Relaxed crystal structures

NaTaO3 (Pm-3m), relaxed in r2SCAN:
{"group": "Pm-3m", "cell": {"a": 3.944}, "sites": [["Na", "1a", 0, 0, 0], ["Ta", "1b", 0.5, 0.5, 0.5], ["O", "3c", 0, 0.5, 0.5]]}
